Relaxed surfaces of Ba2CuP2 (C2/m)

Miller indices refer to the conventional cell with roughly a = 14.9 Å, b = 4.2 Å, c = 8.8 Å, beta = 108.8°. A slab's termination, or an adsorbate's site, needn't be the most stable one. Unless it was free, the lattice is the bulk crystal's, which may come from another functional.

A (20-1) slab (8 Ba, 4 Cu and 8 P atoms), relaxed in r2SCAN+rVV10:
20
Lattice="4.2004 0 0 2.1002 9.5662 0 0 0 26.9596" pbc="T T F"
Ba 2.1 0.665 8.11
P 2.1 3.82 8.373
Ba 4.2 6.15 8.724
Cu 4.2 2.955 8.853
P 2.1 8.436 9.736
P 4.2 1.027 10.375
Cu 2.1 6.611 11.323
Ba 2.1 3.34 11.417
P 4.2 5.753 11.998
Ba 4.2 8.966 12.267
Ba 2.1 5.969 14.693
P 2.1 9.181 14.961
Ba 2.1 2.029 15.543
Cu 4.2 8.323 15.637
P 4.2 4.341 16.584
P 4.2 6.498 17.224
Cu 4.2 2.413 18.106
Ba 2.1 8.784 18.236
P 2.1 1.549 18.586
Ba 2.1 4.704 18.85

A (100) slab (8 Ba, 4 Cu and 8 P atoms), relaxed in r2SCAN+rVV10:
20
Lattice="4.2004 0 0 0 8.6745 0 0 0 29.4746" pbc="T T F"
P 0 2.345 8.151
Ba 2.1 0.158 8.924
Ba 2.1 4.518 8.958
Cu 0 2.35 10.382
P 0 6.691 10.524
P 2.1 2.319 11.524
Cu 2.1 6.642 11.614
Ba 0 0.253 12.821
Ba 0 4.481 12.958
P 2.1 6.764 14.037
P 2.1 5.076 15.437
Ba 0 7.36 16.517
Ba 0 2.913 16.653
Cu 2.1 5.199 17.861
P 2.1 0.847 17.951
P 0 5.15 18.951
Cu 0 0.816 19.093
Ba 2.1 7.322 20.516
Ba 2.1 3.008 20.55
P 0 0.821 21.324

A (40-1) slab (12 Ba, 6 Cu and 12 P atoms), relaxed in r2SCAN+rVV10:
30
Lattice="4.2004 0 0 2.1002 16.4155 0 0 0 27.3269" pbc="T T F"
Ba 2.1 6.137 7.819
P 4.2 8.478 8.238
P 4.2 3.744 8.501
Cu 2.1 3.177 9.272
Ba 4.2 0.767 9.48
Ba 2.1 10.029 9.924
Cu 4.2 7.476 10.229
P 2.1 6.996 11.278
P 2.1 1.989 11.396
Ba 4.2 4.554 11.509
P 4.2 16.215 11.772
Ba 2.1 13.799 11.917
P 4.2 11.364 12.346
Cu 2.1 10.83 13.306
Ba 4.2 8.307 13.481
Ba 4.2 1.387 13.846
Cu 4.2 15.279 14.021
P 2.1 14.746 14.981
Ba 4.2 12.31 15.41
P 2.1 9.894 15.555
Ba 4.2 5.14 15.818
P 2.1 7.705 15.931
P 2.1 2.698 16.049
Cu 4.2 2.218 17.098
Ba 4.2 16.081 17.403
Ba 4.2 8.927 17.846
Cu 2.1 6.517 18.055
P 4.2 5.95 18.826
P 4.2 1.216 19.089
Ba 2.1 3.556 19.508
